Relaxed surfaces of CsDyW2O8 (C2/c)

Miller indices refer to the conventional cell with roughly a = 11.0 Å, b = 10.8 Å, c = 7.6 Å, beta = 130.2°. A slab's termination, or an adsorbate's site, needn't be the most stable one. Unless it was free, the lattice is the bulk crystal's, which may come from another functional.

A (110) slab (6 Cs, 6 Dy, 48 O and 12 W atoms), relaxed in r2SCAN+rVV10 with the first 32 atoms held:
72
Lattice="7.5389 0 0 3.4418 6.6653 0 0 0 34.6457" pbc="T T F"
O 5.436 1.014 13.33
O 6.817 3.28 13.254
O 4.008 6.473 13.344
O 3.836 3.51 13.55
O 3.047 1.486 14.643
O 6.317 5.189 14.849
O 7.606 1.716 14.939
O 8.986 3.982 14.863
W 6.839 3.497 15.321
W 3.07 3.434 15.371
O 5.217 2.868 15.725
Dy 1.557 0.225 15.856
O 3.721 5 15.962
Cs 8.768 6.634 16.054
O 2.548 2.552 16.89
O 7.491 3.677 16.986
O 6.276 6.314 17.66
O 7.778 0.774 17.756
Cs 4.999 3.357 18.591
O 10.046 4.992 18.684
Dy 8.768 3.101 18.79
O 5.108 0.458 18.921
W 6.928 6.494 19.324
W 10.697 6.558 19.275
O 2.72 1.611 19.707
O 7.45 4.803 19.797
O 4.781 6.01 19.783
O 7.278 1.84 20.003
O 9.931 6.482 21.096
O 4.889 2.313 21.316
O 2.22 3.519 21.302
O 3.509 0.046 21.392
Cs 1.901 1.611 7.743
O 7.049 3.276 8.239
O 10.617 6.525 8.327
O 4.128 3.328 8.441
O 5.528 5.493 8.52
O 7.885 6.616 8.938
W 3.465 4.932 9.069
W 7.134 4.908 9.061
O 9.263 4.401 9.269
Dy 5.62 1.776 9.384
O 6.696 4.416 10.692
O 3.984 5.189 10.739
O 6.935 1.316 11.173
O 4.362 2.336 11.232
Cs 9.097 5.024 12.218
O 6.618 6.664 12.273
O 1.668 2.124 12.439
Dy 5.346 4.834 12.506
W 7.597 1.504 12.835
W 3.825 1.57 12.796
W 2.728 1.822 21.811
W 6.5 1.756 21.85
Dy 8.421 5.157 22.14
O 1.118 1.203 22.207
O 7.149 3.328 22.373
Cs 4.671 4.968 22.428
O 5.963 0.991 23.413
O 3.391 2.01 23.473
O 9.784 4.803 23.907
O 7.071 5.576 23.953
Dy 4.706 1.55 25.262
O 4.504 5.59 25.377
W 2.764 5.06 25.577
W 6.634 5.084 25.585
O 5.882 3.376 25.708
O 8.24 4.499 26.125
O 9.639 6.663 26.204
O 3.15 3.466 26.319
O 3.276 0.05 26.406
Cs 0.885 1.716 26.903
